Relaxed surfaces of Sm (Fm-3m)

Miller indices refer to the conventional cell with roughly a = 5.1 Å. A slab's termination, or an adsorbate's site, needn't be the most stable one. Unless it was free, the lattice is the bulk crystal's, which may come from another functional.

A (100) slab (Sm6), relaxed in r2SCAN:
6
Lattice="3.6295 0 0 0 3.6295 0 0 0 28.2922" pbc="T T F"
Sm 0 0 7.887
Sm 1.815 1.815 10.293
Sm 0 0 12.897
Sm 1.815 1.815 15.395
Sm 0 0 17.999
Sm 1.815 1.815 20.405

A (111) slab (Sm5), relaxed in r2SCAN:
5
Lattice="3.6295 0 0 -1.8147 3.1432 0 0 0 27.3138" pbc="T T F"
Sm 0 0 7.792
Sm 0 2.095 10.635
Sm 1.815 1.048 13.657
Sm 0 0 16.679
Sm 0 2.095 19.522

A (311) slab (Sm20), relaxed in r2SCAN:
20
Lattice="3.6295 0 0 0 12.0376 0 0 0 30.9362" pbc="T T F"
Sm 0 12.001 8.073
Sm 1.815 9.229 9.211
Sm 0 3.24 9.367
Sm 1.815 0.574 10.87
Sm 0 6.543 10.948
Sm 0 9.778 12.266
Sm 1.815 3.84 12.379
Sm 1.815 7.1 13.932
Sm 0 1.096 13.952
Sm 1.815 10.416 15.388
Sm 0 4.357 15.548
Sm 1.815 1.639 16.984
Sm 0 7.673 17.004
Sm 0 10.933 18.557
Sm 1.815 4.995 18.67
Sm 1.815 8.23 19.988
Sm 0 2.162 20.066
Sm 1.815 11.533 21.569
Sm 0 5.545 21.725
Sm 1.815 2.773 22.863

A (331) slab (Sm26), relaxed in r2SCAN:
26
Lattice="3.6295 0 0 0 15.8205 0 0 0 30.7683" pbc="T T F"
Sm 0 15.503 7.975
Sm 1.815 2.697 8.867
Sm 0 10.779 9.064
Sm 0 6.005 9.938
Sm 1.815 13.634 10.3
Sm 0 0.803 11.219
Sm 1.815 8.793 11.406
Sm 1.815 3.867 12.214
Sm 0 11.599 12.526
Sm 0 6.65 13.546
Sm 1.815 14.525 13.703
Sm 0 1.718 14.681
Sm 1.815 9.55 14.879
Sm 1.815 4.606 15.89
Sm 0 12.437 16.087
Sm 1.815 15.451 17.065
Sm 0 7.506 17.223
Sm 0 2.556 18.242
Sm 1.815 10.288 18.554
Sm 1.815 5.363 19.362
Sm 0 13.353 19.55
Sm 1.815 0.521 20.468
Sm 0 8.15 20.83
Sm 0 3.376 21.704
Sm 1.815 11.458 21.901
Sm 0 14.473 22.793
